Relaxed point defects in AlP (P2/m)

Each is one defect in a periodic cell, named by the atoms that it adds and removes. Nearby atoms may have rearranged, and its site needn't be the most stable one. Unless it was free, the lattice is the bulk crystal's, which may come from another functional.

One Al vacancy (Al111P112, net moment 1 μB), relaxed in r2SCAN:
223
Lattice="6.3627 -7.7371 -0.0144 6.3627 7.7371 -0.0144 -3.0284 0 47.0102" pbc="T T T"
P 2.608 0 0.83
P 9.179 -3.861 1.028
P 9.179 3.861 1.028
P 9.145 0 1.116
Al 6.765 -3.869 1.17
Al 6.774 0 1.159
Al 6.765 3.869 1.17
P 6.017 -5.971 1.937
P 6.017 5.971 1.937
Al 3.564 -1.861 2.069
Al 10.05 -1.94 2.148
Al 3.564 1.861 2.069
Al 10.05 1.94 2.148
P 5.942 -1.923 2.227
P 5.942 1.923 2.227
Al 6.743 -5.871 4.228
Al 6.743 5.871 4.228
P 2.769 -1.92 4.309
P 9.152 -1.942 4.348
P 2.769 1.92 4.309
P 9.152 1.942 4.348
Al 6.761 -1.938 4.426
Al 6.761 1.938 4.426
P 5.983 -3.928 5.442
P 5.983 3.928 5.442
Al 3.599 -3.851 5.456
Al 3.581 0 5.461
P 5.969 0 5.538
Al 9.961 0 5.466
P 12.337 0 5.457
Al 3.599 3.851 5.456
P 2.817 -3.859 7.704
Al 6.792 -3.896 7.69
Al 0.429 0 7.723
P 2.814 0 7.712
P 9.177 0 7.71
P 2.817 3.859 7.704
Al 6.792 3.896 7.69
Al 6.791 0 7.755
P 6.011 -1.958 8.843
Al 3.624 -1.933 8.837
Al 9.984 -1.941 8.821
Al 3.624 1.933 8.837
Al 9.984 1.941 8.821
P 6.011 1.958 8.843
P 6.007 -5.809 8.85
P 6.007 5.809 8.85
Al 6.826 -5.805 11.086
P 2.85 -1.933 11.087
Al 6.825 -1.944 11.082
P 9.211 -1.938 11.071
P 2.85 1.933 11.087
Al 6.825 1.944 11.082
P 9.211 1.938 11.071
Al 6.826 5.805 11.086
Al 3.655 -3.868 12.212
P 6.041 -3.872 12.223
P -0.322 0 12.235
Al 3.657 0 12.21
P 6.043 0 12.207
Al 10.017 0 12.192
Al 3.655 3.868 12.212
P 6.041 3.872 12.223
Al 6.859 0 14.449
P 9.245 0 14.442
P 2.882 -3.868 14.461
Al 6.859 -3.87 14.459
Al 0.497 0 14.472
P 2.883 0 14.459
P 2.882 3.868 14.461
Al 6.859 3.87 14.459
P 6.075 -5.804 15.593
Al 3.689 -1.934 15.583
P 6.075 -1.933 15.589
Al 10.051 -1.934 15.568
Al 3.689 1.934 15.583
P 6.075 1.933 15.589
Al 10.051 1.934 15.568
P 6.075 5.804 15.593
Al 0.529 -1.934 17.846
P 2.915 -1.934 17.832
Al 6.891 -1.933 17.829
P 9.278 -1.934 17.817
Al 0.529 1.934 17.846
P 2.915 1.934 17.832
Al 6.891 1.933 17.829
P 9.278 1.934 17.817
Al 10.086 0 18.939
Al 3.724 -3.869 18.952
P 6.109 -3.868 18.966
P -0.254 0 18.982
Al 3.724 0 18.953
P 6.109 0 18.966
Al 3.724 3.869 18.952
P 6.109 3.868 18.966
P 2.936 -3.869 21.199
Al 6.927 -3.868 21.207
Al 0.564 0 21.223
P 2.936 0 21.199
Al 6.927 0 21.207
P 9.299 0 21.185
P 2.936 3.869 21.199
Al 6.927 3.868 21.207
Al 3.768 -5.803 22.28
P 6.153 -5.802 22.311
Al 3.768 -1.934 22.28
P 6.153 -1.934 22.311
Al 3.768 1.934 22.28
P 6.153 1.934 22.311
Al 3.768 5.803 22.28
P 6.153 5.802 22.311
P 3.541 -5.802 24.658
Al 5.927 -5.803 24.689
P 3.541 -1.934 24.658
Al 5.927 -1.934 24.689
P 3.541 1.934 24.658
Al 5.927 1.934 24.689
P 3.541 5.802 24.658
Al 5.927 5.803 24.689
Al 9.13 0 25.747
Al 2.768 -3.868 25.763
P 6.758 -3.869 25.771
P 0.395 0 25.784
Al 2.768 0 25.762
P 6.758 0 25.77
Al 2.768 3.868 25.763
P 6.758 3.869 25.771
P 3.586 -3.868 28.004
Al 5.971 -3.869 28.017
Al -0.392 0 28.031
P 3.586 0 28.003
Al 5.971 0 28.016
P 9.948 0 27.987
P 3.586 3.868 28.004
Al 5.971 3.869 28.017
Al 2.803 -1.933 29.141
P 6.779 -1.934 29.137
Al 9.165 -1.934 29.124
Al 2.803 1.933 29.141
P 6.779 1.934 29.137
Al 9.165 1.934 29.124
P 0.417 -1.934 29.153
P 0.417 1.934 29.153
P 3.62 -5.804 31.376
Al -0.357 -1.934 31.402
P 3.619 -1.933 31.38
Al 6.005 -1.934 31.386
Al -0.357 1.934 31.402
P 3.619 1.933 31.38
Al 6.005 1.934 31.386
P 3.62 5.804 31.376
Al 2.835 -3.87 32.51
P 6.812 -3.868 32.509
P 0.45 0 32.527
Al 2.836 0 32.52
P 6.811 0 32.51
Al 9.198 0 32.498
Al 2.835 3.87 32.51
P 6.812 3.868 32.509
P 3.653 -3.872 34.747
P 10.016 0 34.735
P 3.653 3.872 34.747
Al 6.039 -3.868 34.758
Al -0.323 0 34.777
P 3.651 0 34.762
Al 6.037 0 34.759
Al 6.039 3.868 34.758
Al 2.868 -5.805 35.884
P 0.483 -1.938 35.899
Al 2.869 -1.944 35.888
P 6.844 -1.933 35.883
P 0.483 1.938 35.899
Al 2.869 1.944 35.888
P 6.844 1.933 35.883
Al 2.868 5.805 35.884
P 3.688 -5.809 38.119
P 3.684 -1.958 38.127
Al -0.29 -1.941 38.149
Al 6.07 -1.933 38.132
Al -0.29 1.941 38.149
Al 6.07 1.933 38.132
P 3.684 1.958 38.127
P 3.688 5.809 38.119
Al 2.903 0 39.215
Al 9.265 0 39.246
Al 2.902 -3.896 39.279
P 6.877 -3.859 39.265
P 0.517 0 39.259
P 6.881 0 39.257
Al 2.902 3.896 39.279
P 6.877 3.859 39.265
P 3.725 0 41.431
P 3.711 -3.928 41.527
Al 6.095 -3.851 41.513
P -2.643 0 41.512
Al -0.266 0 41.504
Al 6.113 0 41.509
P 3.711 3.928 41.527
Al 6.095 3.851 41.513
Al 2.934 -1.938 42.543
Al 2.934 1.938 42.543
P 0.543 -1.942 42.621
P 0.543 1.942 42.621
Al 2.951 -5.871 42.742
P 6.925 -1.92 42.661
P 6.925 1.92 42.661
Al 2.951 5.871 42.742
P 3.752 -1.923 44.742
P 3.752 1.923 44.742
Al -0.356 -1.94 44.821
Al -0.356 1.94 44.821
Al 6.13 -1.861 44.901
Al 6.13 1.861 44.901
P 3.677 -5.971 45.032
P 3.677 5.971 45.032
Al 2.929 -3.869 45.799
Al 2.92 0 45.811
Al 2.929 3.869 45.799
P 0.515 -3.861 45.942
P 0.55 0 45.853
P 0.515 3.861 45.942
P 7.086 0 46.14
Al 9.695 0 46.975
